Relaxed structures from a DFT study of Si on Zr's site in a stack of orthorhombic Hf0.5Zr0.5O2 between W(001) electrodes with 6.0 more O per nm²

They can include metastable forms and reference structures, such as a clean host or a free molecule. Learned potentials proposed many of the starting structures, and made any amorphous part.

A periodic cell (Hf30O136SiW78Zr29), relaxed in r2SCAN:
274
Lattice="11.3919 0 0 0.3881 11.6729 0 0.3466 0.543 26.3883" pbc="T T T"
W 9.361 4.972 0.029
W 11.255 7.631 0.005
W 8.563 9.454 0.032
W 1.591 10.388 0.003
W 10.011 0.425 0.13
W 3.051 1.55 0.104
W 0.509 3.236 0.089
W 2.365 5.949 0.072
W 6.769 6.873 0.054
W 4.145 8.762 0.056
W 7.811 0.1 1.575
W 0.822 0.97 1.574
W 5.259 2.01 1.56
W 9.642 2.717 1.604
W 2.702 3.78 1.588
W 7.117 4.595 1.552
W 11.488 5.443 1.608
W 4.538 6.494 1.575
W 8.976 7.232 1.581
W 1.975 8.226 1.561
W 6.365 9.164 1.554
W 10.769 9.893 1.567
W 3.827 10.983 1.586
W 10.031 0.528 3.185
W 3.063 1.498 3.204
W 7.461 2.356 3.17
W 0.474 3.235 3.214
W 4.912 4.192 3.168
W 9.3 5.019 3.184
W 2.321 5.966 3.187
W 6.756 6.864 3.153
W 11.149 7.722 3.172
W 4.182 8.685 3.171
W 8.589 9.528 3.158
W 1.611 10.448 3.17
W 6.014 11.379 3.161
W 4.539 6.411 4.648
W 7.829 0.108 4.724
W 0.868 1.017 4.715
W 5.266 1.931 4.716
W 9.664 2.784 4.743
W 2.693 3.712 4.685
W 7.103 4.596 4.722
W 11.501 5.483 4.721
W 8.939 7.286 4.696
W 1.976 8.206 4.672
W 6.384 9.112 4.685
W 10.804 9.988 4.682
W 3.839 10.916 4.696
W 10.028 0.555 6.271
W 7.435 2.316 6.297
W 4.933 4.195 6.345
W 9.266 5.017 6.316
W 2.328 5.963 6.291
W 6.705 6.861 6.257
W 11.136 7.754 6.254
W 4.154 8.625 6.303
W 8.651 9.584 6.292
W 1.685 10.441 6.287
W 6.04 11.333 6.321
W 3.106 1.439 6.367
W 0.453 3.268 6.378
W 2.69 3.749 7.655
W 4.552 6.451 7.686
W 0.808 1.028 7.793
W 5.4 1.925 7.842
W 8.818 7.322 7.785
W 1.787 8.039 7.794
W 6.465 9.099 7.755
W 10.916 10.101 7.761
W 3.862 10.74 7.795
W 11.357 5.745 7.936
W 9.505 2.529 7.952
W 7.333 4.637 7.988
W 8.332 11.617 8.113
O 9.961 6.476 9.175
O 7.711 8.189 9.242
O 6.26 0.875 9.302
O 8.039 3.335 9.279
O 11.87 11.34 9.324
O 9.157 1.048 9.498
O 1.556 1.794 9.541
O 2.743 4.188 9.522
O 10.573 9.064 9.46
O 5.433 9.428 9.473
O 4.542 6.655 9.648
O 3.269 10.616 9.688
O 7.271 5.641 9.849
O 1.779 8.141 9.823
O 0.669 5.593 9.931
O 5.054 3.067 9.963
O 10.505 3.258 10.02
O 8.252 10.655 9.996
Zr 3.685 8.486 10.404
Zr 11.289 7.419 10.511
Zr 10.228 10.803 10.528
Zr 0.995 3.681 10.58
Zr 4.331 4.848 10.649
Zr 2.081 11.856 10.748
Zr 6.995 9.277 10.799
Zr 8.866 2.457 10.933
Zr 5.255 1.357 11.02
Si 8.005 5.926 11.228
O 9.54 6.507 11.718
O 7.065 1.925 11.921
O 3.573 6.726 11.92
O 5.203 8.78 11.929
O 10.573 9.056 11.941
O 0.586 11.194 11.949
O 6.191 11.19 11.876
O 3.384 0.535 12.032
O 1.172 1.961 12.046
O 2.813 4.162 11.983
O 8.188 4.458 11.996
O 7.235 7.143 12.087
O 9.204 0.361 12.239
O 2.762 9.615 12.2
O 5.557 5.05 12.377
O 0.395 4.671 12.48
O 0.941 7.351 12.473
O 8.041 9.665 12.59
O 4.812 2.496 12.736
O 9.919 2.714 12.725
Hf 5.253 7.002 13.144
Hf 4.533 10.416 13.105
Hf 2.06 5.795 13.16
Hf 9.136 8.107 13.224
Hf 0.916 9.345 13.157
Hf 7.798 11.69 13.195
Hf 11.036 1.086 13.295
Hf 2.851 2.416 13.276
Hf 6.535 3.501 13.317
Hf 9.979 4.673 13.302
O 9.619 6.392 14.409
O 5.112 8.729 14.403
O 6.02 11.218 14.412
O 7.187 1.714 14.452
O 2.709 4.051 14.535
O 8.105 4.221 14.513
O 3.613 6.536 14.452
O 10.543 8.862 14.486
O 0.615 11.026 14.451
O 1.161 1.856 14.557
O 3.34 10.496 14.809
O 6.065 6.093 14.875
O 7.848 8.112 14.898
O 1.609 8.439 14.922
O 9.901 1.117 15.026
O 3.605 1.419 14.962
O 0.953 5.797 14.972
O 8.492 10.809 14.954
O 5.474 3.497 15.094
O 10.548 3.82 15.087
Zr 7.91 6.107 15.749
Zr 3.465 8.446 15.739
Zr 6.794 9.667 15.707
Zr 5.484 1.433 15.754
Zr 8.831 2.67 15.786
Zr 4.34 5.029 15.804
Zr 11.313 7.325 15.781
Zr 10.355 10.772 15.801
Zr 2.347 11.97 15.814
Zr 1.04 3.784 15.854
O 7.308 1.93 17.023
O 8.208 4.445 17.041
O 9.738 6.618 16.997
O 3.752 6.801 17.041
O 5.274 8.96 16.987
O 10.684 9.1 17.031
O 0.775 11.309 17.014
O 6.179 11.431 16.989
O 1.341 2.122 17.114
O 2.848 4.305 17.121
O 2.819 9.523 17.408
O 8.017 9.728 17.44
O 3.142 0.395 17.529
O 4.871 2.43 17.526
O 10.032 2.73 17.531
O 5.569 5.08 17.5
O 7.294 7.13 17.485
O 1.107 7.39 17.502
O 9.756 11.785 17.544
O 0.399 4.816 17.554
Hf 11.108 1.174 18.323
Hf 6.604 3.494 18.28
Hf 9.887 4.745 18.301
Hf 5.425 7.066 18.325
Hf 9.022 8.155 18.284
Hf 0.96 9.421 18.272
Hf 4.582 10.476 18.288
Hf 7.855 11.733 18.264
Hf 3.01 2.42 18.382
Hf 2.11 5.832 18.396
O 5.101 8.72 19.55
O 10.555 8.882 19.549
O 0.652 11.053 19.522
O 6.1 11.189 19.533
O 7.228 1.726 19.557
O 8.134 4.198 19.573
O 9.604 6.404 19.563
O 3.664 6.485 19.629
O 1.225 1.831 19.667
O 2.659 4.023 19.701
O 1.651 8.427 19.938
O 9.938 1.171 20.024
O 3.707 1.407 20.048
O 5.415 3.495 19.959
O 10.615 3.799 19.994
O 6.108 6.111 20.025
O 7.854 8.165 20.001
O 3.38 10.47 19.994
O 8.534 10.785 19.978
O 0.95 5.819 20.104
Zr 5.587 1.433 20.818
Zr 11.296 7.388 20.837
Zr 10.37 10.806 20.793
Zr 8.91 2.705 20.857
Zr 4.411 4.948 20.932
Zr 7.924 6.152 20.895
Zr 3.448 8.47 20.887
Zr 6.861 9.695 20.899
Zr 2.424 11.991 20.882
Zr 0.968 3.786 21.028
O 0.822 11.257 22.048
O 8.284 4.481 22.144
O 5.303 9.011 22.137
O 10.707 9.191 22.128
O 6.258 11.491 22.105
O 7.417 1.983 22.199
O 9.812 6.67 22.155
O 3.78 6.828 22.233
O 1.434 2.097 22.319
O 2.91 4.332 22.349
O 4.987 2.62 22.396
O 10.353 2.925 22.396
O 1.254 7.61 22.422
O 5.771 5.172 22.48
O 2.865 9.592 22.545
O 8.168 9.848 22.515
O 9.822 12.01 22.468
O 0.482 5.035 22.642
O 7.366 7.307 22.574
O 3.673 12.118 22.566
Hf 11.107 1.177 23.245
Hf 0.967 9.581 23.345
Hf 3.257 2.395 23.395
Hf 6.669 3.547 23.405
Hf 9.941 4.832 23.393
Hf 2.148 6.073 23.358
Hf 5.519 7.094 23.405
Hf 7.929 11.802 23.419
Hf 9.148 8.24 23.453
Hf 4.638 10.506 23.451
O 10.855 8.768 24.619
O 6.287 11.03 24.605
O 0.96 11.334 24.583
O 5.149 3.789 24.73
O 8.309 3.882 24.674
O 9.368 6.382 24.656
O 5.046 8.629 24.668
O 3.69 5.994 24.799
O 9.129 11.015 24.845
O 4.127 1.283 24.903
O 7.003 1.664 24.866
O 10.198 1.805 24.865
O 2.109 3.004 25.012
O 6.367 6.203 25.03
O 1.476 7.224 25.009
O 11.051 4.534 25.1
O 7.993 8.623 25.087
O 3.293 10.308 25.061
W 5.245 4.856 26.309
W 6.324 12.043 26.31
W 7.82 2.905 26.373

A periodic cell (Hf30O136SiW78Zr29), relaxed in r2SCAN:
274
Lattice="11.3919 0 0 0.3881 11.6729 0 0.3466 0.543 26.3883" pbc="T T T"
W 9.348 4.95 0.032
W 11.247 7.611 0.008
W 8.544 9.428 0.034
W 1.57 10.359 0.009
W 9.987 0.396 0.122
W 3.037 1.518 0.098
W 0.493 3.21 0.087
W 2.356 5.926 0.085
W 6.764 6.85 0.06
W 4.126 8.727 0.063
W 7.793 0.068 1.574
W 0.806 0.934 1.565
W 5.247 1.979 1.558
W 9.632 2.684 1.606
W 2.692 3.749 1.587
W 7.108 4.566 1.554
W 11.482 5.413 1.62
W 4.532 6.462 1.596
W 8.971 7.202 1.586
W 1.967 8.19 1.576
W 6.349 9.126 1.56
W 10.752 9.859 1.567
W 3.816 10.946 1.593
W 10.011 0.49 3.181
W 3.045 1.469 3.174
W 7.447 2.319 3.169
W 0.461 3.208 3.206
W 4.905 4.153 3.174
W 9.292 4.99 3.188
W 2.324 5.931 3.207
W 6.741 6.83 3.164
W 11.148 7.683 3.185
W 4.169 8.649 3.183
W 8.573 9.493 3.166
W 1.592 10.403 3.162
W 5.993 11.339 3.157
W 0.829 0.979 4.69
W 5.251 1.892 4.709
W 9.648 2.751 4.747
W 2.682 3.691 4.683
W 7.097 4.559 4.725
W 11.504 5.446 4.746
W 4.537 6.377 4.69
W 8.943 7.251 4.707
W 1.979 8.161 4.691
W 6.374 9.065 4.693
W 10.786 9.942 4.683
W 3.817 10.874 4.712
W 8.197 11.741 4.728
W 10.013 0.521 6.27
W 2.99 1.435 6.252
W 7.432 2.281 6.292
W 9.273 5.007 6.311
W 6.733 6.838 6.26
W 11.152 7.71 6.285
W 4.174 8.626 6.347
W 8.616 9.532 6.31
W 1.647 10.372 6.258
W 6.01 11.278 6.303
W 0.448 3.252 6.367
W 4.936 4.089 6.361
W 2.355 5.915 6.35
W 2.737 3.651 7.685
W 4.604 6.419 7.709
W 0.796 0.881 7.78
W 5.189 1.575 7.835
W 8.841 7.274 7.835
W 1.853 8.014 7.79
W 6.425 9.052 7.782
W 10.911 10.052 7.76
W 9.476 2.579 7.908
W 7.28 4.629 7.942
W 11.358 5.707 7.938
W 3.697 11.044 7.921
W 8.402 11.682 8.078
O 7.971 3.358 9.226
O 10.024 6.403 9.247
O 6.385 1.154 9.331
O 7.694 8.12 9.254
O 11.85 11.212 9.255
O 3.813 0.848 9.527
O 9.238 1.072 9.479
O 10.606 8.999 9.479
O 5.499 9.596 9.532
O 1.035 1.786 9.553
O 2.68 3.713 9.62
O 4.548 6.897 9.62
O 6.865 5.521 9.742
O 2.964 10.265 9.672
O 1.974 7.744 9.841
O 10.372 3.457 9.857
O 0.855 5.538 9.996
O 8.272 10.669 9.958
Zr 2.967 5.671 10.198
Zr 3.785 8.638 10.499
Zr 10.281 10.804 10.534
Zr 1.849 0.267 10.561
Zr 11.248 7.399 10.631
Zr 0.797 3.548 10.679
Zr 7.073 9.248 10.81
Zr 8.816 2.493 10.869
Zr 5.17 1.21 10.991
Si 7.115 5.652 11.289
O 7.09 1.929 11.926
O 2.7 4.402 11.938
O 8.16 4.485 11.857
O 10.649 9.13 11.942
O 6.224 11.232 11.902
O 0.704 11.272 11.88
O 1.293 2.009 12.038
O 9.868 6.594 12.001
O 3.57 6.832 11.953
O 7.278 7.174 11.959
O 5.29 8.843 11.999
O 9.255 0.365 12.237
O 3.38 0.479 12.179
O 5.825 5.204 12.255
O 2.84 9.574 12.307
O 4.755 2.677 12.393
O 10.041 2.789 12.515
O 1.022 7.424 12.493
O 0.374 4.705 12.593
O 8.11 9.689 12.561
Hf 11.085 1.125 13.219
Hf 2.903 2.532 13.221
Hf 9.893 4.807 13.195
Hf 5.234 7.071 13.185
Hf 9.19 8.097 13.224
Hf 0.972 9.41 13.155
Hf 4.534 10.471 13.198
Hf 7.857 11.7 13.198
Hf 6.522 3.451 13.265
Hf 2.026 5.85 13.258
O 7.154 1.732 14.439
O 8.084 4.229 14.428
O 0.655 11.091 14.425
O 6.066 11.214 14.442
O 1.165 1.923 14.528
O 2.699 4.09 14.538
O 9.615 6.407 14.517
O 3.631 6.557 14.477
O 5.104 8.735 14.465
O 10.57 8.901 14.486
O 9.887 1.154 14.931
O 3.648 1.45 14.863
O 6.058 6.098 14.867
O 7.822 8.121 14.862
O 3.367 10.523 14.904
O 5.389 3.496 14.953
O 10.521 3.857 15.033
O 1.615 8.482 14.956
O 8.519 10.817 14.964
O 0.969 5.839 15.074
Zr 8.859 2.711 15.743
Zr 6.817 9.667 15.73
Zr 1.957 0.386 15.773
Zr 5.482 1.439 15.768
Zr 0.983 3.815 15.826
Zr 4.342 5.037 15.815
Zr 7.894 6.133 15.76
Zr 11.292 7.374 15.81
Zr 3.454 8.476 15.787
Zr 10.394 10.811 15.769
O 7.317 1.969 17.001
O 8.226 4.467 17.014
O 5.284 8.991 17.021
O 10.687 9.146 17.033
O 0.805 11.342 16.994
O 6.2 11.46 17.005
O 1.353 2.152 17.095
O 2.854 4.327 17.127
O 9.743 6.654 17.051
O 3.757 6.814 17.062
O 3.177 0.439 17.48
O 4.874 2.49 17.481
O 10.058 2.758 17.492
O 5.608 5.104 17.469
O 7.293 7.174 17.48
O 1.101 7.42 17.537
O 2.839 9.523 17.481
O 8.027 9.752 17.458
O 9.773 11.825 17.506
O 0.403 4.825 17.578
Hf 11.119 1.201 18.308
Hf 6.625 3.515 18.271
Hf 9.894 4.775 18.302
Hf 5.427 7.096 18.335
Hf 9.027 8.185 18.31
Hf 0.967 9.445 18.285
Hf 4.585 10.517 18.293
Hf 7.881 11.759 18.258
Hf 3.013 2.457 18.365
Hf 2.111 5.849 18.394
O 7.235 1.749 19.546
O 0.658 11.085 19.517
O 6.114 11.214 19.539
O 8.144 4.215 19.562
O 9.611 6.421 19.589
O 3.669 6.508 19.637
O 5.119 8.743 19.571
O 10.565 8.905 19.559
O 1.235 1.86 19.652
O 2.668 4.044 19.705
O 5.416 3.512 19.938
O 9.938 1.193 20.005
O 3.719 1.423 20.019
O 10.619 3.816 19.995
O 6.117 6.121 20.02
O 7.857 8.182 20.018
O 1.649 8.464 19.971
O 3.396 10.499 20.008
O 8.548 10.803 19.972
O 0.963 5.84 20.119
Zr 5.594 1.446 20.807
Zr 11.306 7.406 20.848
Zr 10.381 10.827 20.794
Zr 8.918 2.722 20.856
Zr 4.416 4.96 20.927
Zr 7.93 6.169 20.902
Zr 3.458 8.494 20.895
Zr 6.856 9.721 20.901
Zr 2.429 12.021 20.876
Zr 0.976 3.805 21.025
O 0.832 11.279 22.049
O 8.292 4.494 22.144
O 10.712 9.214 22.134
O 6.271 11.514 22.108
O 7.424 2.001 22.196
O 9.82 6.689 22.172
O 3.788 6.846 22.243
O 5.311 9.037 22.153
O 1.445 2.115 22.314
O 4.99 2.636 22.377
O 10.359 2.936 22.399
O 2.918 4.347 22.35
O 1.252 7.624 22.444
O 5.777 5.181 22.478
O 8.172 9.858 22.515
O 9.83 12.025 22.468
O 0.487 5.046 22.649
O 7.373 7.314 22.583
O 2.867 9.607 22.553
O 3.684 12.135 22.553
Hf 11.114 1.193 23.251
Hf 0.97 9.596 23.348
Hf 3.271 2.409 23.397
Hf 6.665 3.554 23.403
Hf 9.946 4.844 23.393
Hf 2.154 6.081 23.362
Hf 5.529 7.103 23.407
Hf 7.938 11.808 23.42
Hf 9.15 8.255 23.457
Hf 4.63 10.526 23.468
O 10.861 8.759 24.621
O 6.3 11.015 24.604
O 0.946 11.343 24.593
O 5.112 3.764 24.711
O 8.299 3.884 24.679
O 9.372 6.38 24.668
O 5.039 8.618 24.677
O 3.682 5.969 24.815
O 9.131 10.995 24.847
O 4.118 1.248 24.894
O 6.994 1.659 24.861
O 10.164 1.788 24.862
O 2.097 2.973 25.013
O 6.354 6.183 25.031
O 1.471 7.198 25.024
O 11.042 4.511 25.1
O 7.98 8.606 25.091
O 3.275 10.286 25.066
W 5.226 4.832 26.299
W 6.314 12.024 26.309
W 7.81 2.895 26.37
